Relaxed structures from a DFT study of interstitial H near the interface of amorphous HfO2 on amorphous In3GaZn2O8

They can include metastable forms and reference structures, such as a clean host or a free molecule. Learned potentials proposed many of the starting structures, and made any amorphous part.

A periodic cell (Ga10HHf40In30O160Zn20, charge -1), relaxed in HSE06:
261
Lattice="11 0 0 0 11 0 0 0 26.6804" pbc="T T T"
O 4.32 5.768 0.343
In 1.707 9.237 0.259
O 5.03 0.028 0.539
O 3.455 8.278 0.736
Ga 0.838 4.07 0.755
O 10.512 5.391 0.926
In 9.641 1.819 0.96
Zn 5.06 1.888 1.103
O 0.393 7.789 1.127
O 7.023 5.307 1.446
Zn 6.901 7.393 1.433
O 7.427 9.654 1.484
O 8.853 7.346 1.591
In 9.608 9.393 1.794
In 1.906 0.938 1.93
O 0.604 2.586 1.921
O 0.698 10.215 1.9
O 1.933 5.058 1.979
In 4.851 9.512 1.954
In 3.652 6.524 2.118
Zn 7.212 0.424 2.259
O 3.558 2.154 2.436
In 8.894 5.268 2.359
Ga 0.723 6.456 2.4
O 9.233 0.409 2.487
O 6.434 2.291 2.523
Zn 5.926 4.134 2.457
O 9.171 3.209 2.779
O 5.37 7.625 2.773
O 3.112 10.408 2.927
Zn 3.02 3.815 3.279
O 2.104 7.353 3.276
O 4.597 5.038 3.462
O 5.772 10.712 3.537
O 10.491 5.971 3.664
In 1.523 9.252 3.689
Zn 4.212 0.843 3.844
O 10.249 9.104 3.887
Zn 7.76 2.436 3.976
In 0.005 3.356 4.004
O 7.894 5.635 4.247
O 0.653 1.287 4.315
In 9.933 0.123 4.526
In 5.761 6.591 4.67
In 9.226 7.395 4.668
O 1.851 3.988 4.77
O 7.271 8.109 4.872
O 8.004 0.688 4.955
In 6.623 9.951 5.312
O 3.465 1.322 5.502
O 9.81 3.691 5.642
O 7.073 3.104 5.692
O 3.822 6.918 5.674
O 1.831 9.303 5.737
Ga 8.096 4.662 5.858
In 2.605 5.267 6.219
In 1.524 1.116 6.253
O 4.728 9.719 6.309
O 6.32 5.528 6.358
O 10.64 0.025 6.532
O 9.899 7.918 6.547
Ga 3.338 8.482 6.51
Ga 4.252 0.412 6.913
Zn 5.513 3.606 6.883
In 7.62 1.427 6.969
Zn 0.309 9.167 6.981
O 7.422 10.363 7.198
O 5.559 1.583 7.395
O 3.841 4.277 7.498
O 8.82 5.311 7.454
O 1.025 5.516 7.479
In 10.585 3.974 7.662
O 2.729 0.283 7.905
O 0.856 2.25 7.915
Ga 9.158 7.043 7.943
O 9.089 2.314 8.061
Zn 6.373 6.065 8.177
O 2.817 8.12 8.241
In 10.314 0.581 8.572
O 7.549 7.559 8.735
O 6.342 4.091 8.807
O 0.485 9.767 8.863
Zn 1.485 6.729 8.976
In 7.037 9.663 9.084
O 10.425 7.024 9.283
Zn 5.427 1.328 9.417
Zn 2.13 1.944 9.367
In 4.315 4.482 9.549
In 2.624 9.791 9.532
O 5.015 10.398 9.563
O 7.302 1.248 9.688
In 8.035 3.368 9.733
O 9.048 10.047 9.725
O 10.045 4.239 9.778
O 5.278 6.431 9.832
O 3.995 2.47 9.878
O 2.67 5.67 10.239
Ga 10.518 8.809 10.266
O 10.436 1.206 10.521
O 2.324 0.458 10.735
O 1.338 8.047 10.713
Ga 9.813 5.912 10.77
In 7.014 7.059 10.998
O 8.024 5.277 11.147
In 3.784 7.188 11.149
O 6.644 9.073 11.137
In 8.526 0.59 11.232
O 1.658 2.977 11.176
O 9.178 7.675 11.316
O 3.584 9.16 11.541
Ga 5.176 10.141 11.536
In 10.614 3.041 11.584
O 8.509 2.707 11.737
Zn 0.775 0.406 11.863
In 3.586 1.94 11.915
O 4.057 4.09 12.101
In 2.041 4.798 12.099
O 10.89 5.232 12.146
O 10.826 9.702 12.09
O 5.445 0.897 12.195
O 5.42 6.766 12.543
In 1.345 8.328 12.797
Zn 8.051 4.215 12.887
O 8.059 10.693 12.989
In 9.143 8.809 13.083
O 10.855 1.563 13.16
O 2.628 6.61 13.152
Ga 4.96 5.127 13.289
O 2.649 1.033 13.545
O 5.241 9.88 13.664
O 6.395 4.13 13.776
O 10.712 7.493 13.829
O 1.283 3.975 13.959
Zn 5.889 8.066 13.982
O 7.748 7.736 14.069
Hf 6.408 0.429 14.213
Zn 3.42 10.399 14.319
O 9.242 4.526 14.362
Hf 10.988 5.584 14.368
Zn 9.848 0.789 14.728
Hf 1.25 2.065 14.692
O 2.273 8.788 14.665
O 4.329 5.327 15.03
O 5.239 1.937 15.067
O 0.582 0.036 15.362
O 8.137 0.428 15.361
Hf 3.147 7.022 15.413
Zn 8.269 6.741 15.576
O 10.508 2.475 15.69
O 4.932 8.004 15.665
Hf 5.875 3.904 15.758
O 1.448 6.022 15.87
O 2.507 2.45 16.235
O 9.978 5.915 16.163
O 5.941 10.8 16.202
O 7.513 2.772 16.345
O 3.217 10.777 16.255
Hf 9.252 3.868 16.432
O 7.005 5.433 16.391
Hf 1.442 9.792 16.637
Hf 4.398 1.267 16.85
O 7.625 7.942 17.064
O 10.953 8.45 17.184
Hf 5.815 8.953 17.229
Hf 7.802 0.856 17.31
O 4.774 3.391 17.343
O 2.654 7.928 17.313
O 0.078 4.132 17.632
O 9.488 10.647 17.646
Hf 0.447 6.488 17.693
Hf 1.951 3.33 17.926
H 9.679 6.926 18.088
O 8.611 4.623 18.244
O 5.97 1.274 18.346
O 9.232 2.037 18.262
Hf 9.126 8.709 18.294
Hf 7.087 6.03 18.388
O 5.309 7.389 18.429
O 7.234 10.014 18.532
O 1.336 10.705 18.453
O 4.502 9.903 18.564
O 3.367 1.937 18.683
O 2.154 5.153 18.748
O 0.871 2.123 19.123
Hf 10.488 0.526 19.214
Hf 3.568 8.128 19.308
O 5.971 4.83 19.374
Hf 5.25 3.002 19.452
Hf 10.02 3.64 19.467
O 10.663 5.785 19.631
O 8.209 7.203 19.639
O 1.422 7.683 19.703
O 10.059 9.443 19.954
Hf 5.932 10.692 20.049
Hf 2.523 0.65 20.057
O 6.806 2.451 20.56
Hf 1.502 5.744 20.641
O 4.522 1.026 20.725
O 9.835 1.886 20.717
O 3.588 6.6 20.664
O 2.72 9.66 20.708
O 8.71 4.462 20.785
O 0.663 0.152 20.984
O 5.125 9.062 20.962
O 0.506 3.926 21.069
O 4.281 3.686 21.155
Hf 9.259 6.328 21.166
Hf 0.703 9.045 21.182
O 7.37 10.669 21.4
O 2.312 1.883 21.707
O 0.082 6.983 21.915
Hf 7.454 3.497 22.046
Hf 0.335 2.104 22.063
Hf 4.37 5.494 22.206
O 8.059 7.614 22.195
O 6.385 5.224 22.41
O 2.245 5.624 22.546
Hf 4.144 2.139 22.645
Hf 3.91 9.125 22.572
Hf 8.187 9.535 22.702
O 1.958 8.552 22.822
O 10.202 9.428 22.798
O 4.201 0.021 23.127
O 8.812 5.334 23.122
O 6.17 2.359 23.306
O 8.858 2.6 23.315
O 4.779 7.361 23.294
O 4.025 4.052 23.632
O 0.618 0.65 23.735
O 0.406 3.212 23.819
Hf 7.239 6.592 23.831
Hf 1.335 6.864 23.813
O 7.231 8.658 24.306
O 8.602 10.91 24.295
O 3.202 1.821 24.559
Hf 9.719 4.184 24.552
Hf 7.517 1.706 24.71
Hf 10.509 10.244 24.689
O 10.912 5.904 24.906
O 3.728 9.2 24.867
O 6.128 0.191 24.962
O 5.735 5.796 25.031
O 2.792 6.307 25.06
O 0.576 8.501 25.245
Hf 4.12 0.113 25.259
Hf 1.17 1.895 25.262
O 8.05 3.504 25.53
O 8.385 6.284 25.52
Hf 3.853 4.341 25.597
Hf 4.468 7.393 25.599
Hf 7.286 9.884 26.088
O 10.837 0.574 26.198
O 10.602 3.122 26.221
O 9.295 9.146 26.232
O 2.167 3.508 26.281
Zn 6.761 4.692 26.321
O 5.272 3.185 26.398
Hf 10.021 7.105 26.365
O 2.371 0.293 26.51
O 6.013 8.311 26.594
O 7.931 0.964 26.673

A periodic cell (Ga10Hf40In30O160Zn20), relaxed in r2SCAN:
260
Lattice="11 0 0 0 11 0 0 0 26.6804" pbc="T T T"
In 1.661 9.251 0.236
O 4.307 5.701 0.319
O 4.994 0.029 0.531
Ga 0.795 4.077 0.75
O 3.415 8.249 0.694
In 9.58 1.817 0.929
O 10.476 5.391 0.913
Zn 5.019 1.894 1.09
O 0.368 7.779 1.109
O 6.964 5.301 1.438
Zn 6.876 7.394 1.449
O 7.396 9.65 1.458
O 8.823 7.337 1.571
In 9.57 9.39 1.77
O 0.532 2.6 1.909
In 4.811 9.491 1.933
O 0.651 10.21 1.885
In 1.832 0.95 2.003
O 1.901 5.038 1.996
In 3.619 6.492 2.09
Zn 7.17 0.413 2.242
In 8.849 5.26 2.334
O 3.523 2.158 2.421
Ga 0.692 6.45 2.396
O 9.188 0.408 2.473
O 6.384 2.272 2.511
Zn 5.896 4.12 2.477
O 9.102 3.195 2.761
O 5.335 7.603 2.762
O 3.083 10.402 2.926
Zn 2.989 3.796 3.304
O 2.079 7.333 3.28
O 4.559 5.016 3.476
O 5.749 10.695 3.519
O 10.472 5.918 3.664
In 1.493 9.238 3.693
Zn 4.213 0.844 3.816
O 10.226 9.084 3.876
Zn 7.714 2.423 3.964
In 10.955 3.382 3.974
O 0.661 1.266 4.245
O 7.855 5.617 4.238
In 9.911 0.121 4.502
In 5.733 6.577 4.663
In 9.205 7.373 4.666
O 1.819 3.92 4.807
O 7.974 0.686 4.947
O 7.248 8.094 4.865
In 6.605 9.945 5.307
O 3.469 1.343 5.472
O 9.765 3.653 5.641
O 7.024 3.093 5.681
O 3.804 6.907 5.673
O 1.817 9.294 5.75
Ga 8.059 4.649 5.856
In 1.512 1.173 6.215
In 2.585 5.256 6.216
O 4.712 9.71 6.319
O 6.288 5.513 6.37
O 10.634 0.046 6.509
O 9.873 7.936 6.549
Ga 3.324 8.468 6.515
Ga 4.229 0.415 6.886
Zn 5.473 3.592 6.87
In 7.603 1.425 6.965
Zn 0.291 9.176 6.969
O 7.424 10.349 7.202
O 5.537 1.57 7.411
O 3.799 4.23 7.507
O 8.797 5.311 7.451
O 0.994 5.533 7.473
In 10.559 3.978 7.66
O 2.708 0.308 7.893
O 0.836 2.259 7.921
Ga 9.133 7.049 7.94
O 9.06 2.323 8.084
Zn 6.353 6.061 8.18
O 2.83 8.093 8.259
In 10.303 0.58 8.557
O 6.319 4.08 8.803
O 7.527 7.551 8.757
O 0.482 9.761 8.853
Zn 1.464 6.725 8.97
In 7.008 9.667 9.093
Zn 2.13 1.932 9.345
O 10.406 7.021 9.284
Zn 5.394 1.298 9.415
In 2.626 9.795 9.512
In 4.301 4.46 9.558
O 4.947 10.368 9.604
O 7.264 1.2 9.699
O 9.039 10.025 9.728
In 8.004 3.356 9.752
O 10.039 4.238 9.797
O 5.27 6.425 9.84
O 3.976 2.44 9.892
O 2.643 5.652 10.24
Ga 10.506 8.797 10.254
O 10.422 1.196 10.517
O 2.311 0.449 10.742
O 1.334 8.026 10.704
Ga 9.803 5.906 10.778
In 7.01 7.063 11.014
In 3.763 7.197 11.115
In 8.512 0.558 11.241
O 1.654 2.956 11.199
O 8.006 5.256 11.169
O 6.637 9.091 11.167
O 9.166 7.659 11.338
In 10.604 3.03 11.582
O 3.533 9.152 11.627
Ga 5.141 10.121 11.578
Zn 0.755 0.386 11.837
O 8.493 2.685 11.767
In 3.563 1.911 11.937
O 4.063 4.074 12.094
In 2.036 4.789 12.11
O 10.808 9.695 12.08
O 5.436 0.879 12.243
O 10.877 5.241 12.177
O 5.402 6.773 12.561
In 1.369 8.369 12.788
Zn 8.068 4.212 12.901
O 8.067 10.694 13.036
In 9.139 8.797 13.105
O 10.84 1.514 13.159
O 2.599 6.599 13.196
Ga 5.001 5.101 13.258
O 2.64 0.999 13.602
O 5.22 9.844 13.695
O 6.415 4.098 13.799
O 10.73 7.518 13.873
O 1.249 3.942 13.971
Zn 5.877 8.038 14.04
O 7.734 7.7 14.079
Hf 6.382 0.399 14.228
O 9.223 4.597 14.403
Hf 10.994 5.605 14.374
Zn 3.404 10.369 14.38
Zn 9.805 0.725 14.677
Hf 1.204 2.043 14.696
O 2.254 8.777 14.7
O 4.342 5.297 15.002
O 5.226 1.927 15.093
Hf 3.173 6.988 15.339
O 8.117 0.39 15.4
O 0.528 10.972 15.393
Zn 8.298 6.727 15.581
O 10.442 2.422 15.675
O 4.908 7.994 15.731
Hf 5.846 3.892 15.768
O 1.508 5.94 15.833
O 2.485 2.368 16.244
O 5.874 10.751 16.201
O 10.012 5.954 16.254
O 7.515 2.786 16.353
Hf 9.265 3.871 16.418
O 6.989 5.432 16.386
O 3.17 10.685 16.359
Hf 1.365 9.744 16.675
Hf 4.374 1.216 16.841
O 7.66 7.938 17.071
Hf 7.85 0.903 17.316
O 2.541 7.818 17.313
O 10.84 8.27 17.34
Hf 5.856 8.956 17.295
O 4.682 3.419 17.361
O 0.165 4.114 17.583
Hf 0.634 6.379 17.655
O 9.572 10.674 17.658
Hf 2.034 3.289 17.936
O 8.661 4.633 18.213
O 5.985 1.292 18.293
O 9.239 2.048 18.302
Hf 9.096 8.803 18.331
Hf 7.099 6 18.361
O 5.318 7.311 18.414
O 7.296 10.06 18.52
O 1.391 10.614 18.507
O 3.395 1.85 18.69
O 2.21 5.187 18.712
O 4.626 9.798 18.759
O 0.887 2.097 19.076
Hf 3.514 8.063 19.204
Hf 10.521 0.517 19.291
Hf 5.229 2.977 19.438
Hf 10.084 3.653 19.435
O 6.093 4.739 19.411
O 10.685 5.852 19.511
O 8.36 7.175 19.487
O 1.47 7.707 19.755
O 10.144 9.406 19.938
Hf 2.631 0.551 20.096
Hf 6.248 10.983 20.172
O 6.813 2.245 20.512
Hf 1.537 5.767 20.64
O 3.686 6.629 20.621
O 9.915 1.933 20.738
O 8.736 4.455 20.742
O 4.572 1.048 20.769
O 2.974 9.58 20.766
O 0.758 0.105 21.013
O 0.55 3.98 21.009
O 4.297 3.703 21.117
O 7.992 10.863 21.068
Hf 9.295 6.333 21.159
Hf 0.724 9.028 21.249
O 2.337 1.916 21.645
O 5.835 9.591 21.669
O 0.109 6.957 21.897
Hf 7.47 3.438 21.96
Hf 0.396 2.126 22.077
O 8.013 7.607 22.075
Hf 4.415 5.52 22.19
O 6.424 5.164 22.387
O 2.289 5.653 22.513
Hf 7.972 9.566 22.545
Hf 4.029 9.195 22.647
Hf 4.117 2.184 22.666
O 10.096 9.376 22.741
O 1.996 8.564 22.851
O 8.878 5.389 23.07
O 4.01 0.115 23.172
O 6.153 2.324 23.22
O 8.807 2.644 23.295
O 4.823 7.34 23.252
O 4.04 4.085 23.606
O 0.581 0.655 23.703
O 0.388 3.236 23.798
Hf 7.255 6.587 23.796
Hf 1.353 6.872 23.82
O 8.502 10.912 24.185
O 7.203 8.61 24.291
O 3.185 1.934 24.61
Hf 9.679 4.219 24.552
Hf 10.406 10.224 24.596
Hf 7.466 1.709 24.694
O 3.813 9.206 24.832
O 6.064 0.19 24.92
O 10.935 5.896 24.91
O 5.764 5.798 25.012
O 2.798 6.293 25.041
O 0.534 8.502 25.208
Hf 4.063 0.161 25.281
Hf 1.105 1.881 25.275
O 8.023 3.496 25.533
O 8.407 6.215 25.48
Hf 3.812 4.269 25.579
Hf 4.482 7.356 25.583
Hf 7.232 9.864 26.048
O 10.754 0.55 26.145
O 10.565 3.116 26.196
O 9.239 9.134 26.178
O 5.277 3.119 26.322
O 2.114 3.507 26.291
Zn 6.722 4.676 26.318
Hf 10.01 7.111 26.331
O 2.312 0.31 26.492
O 7.879 0.938 26.632
O 5.98 8.294 26.613
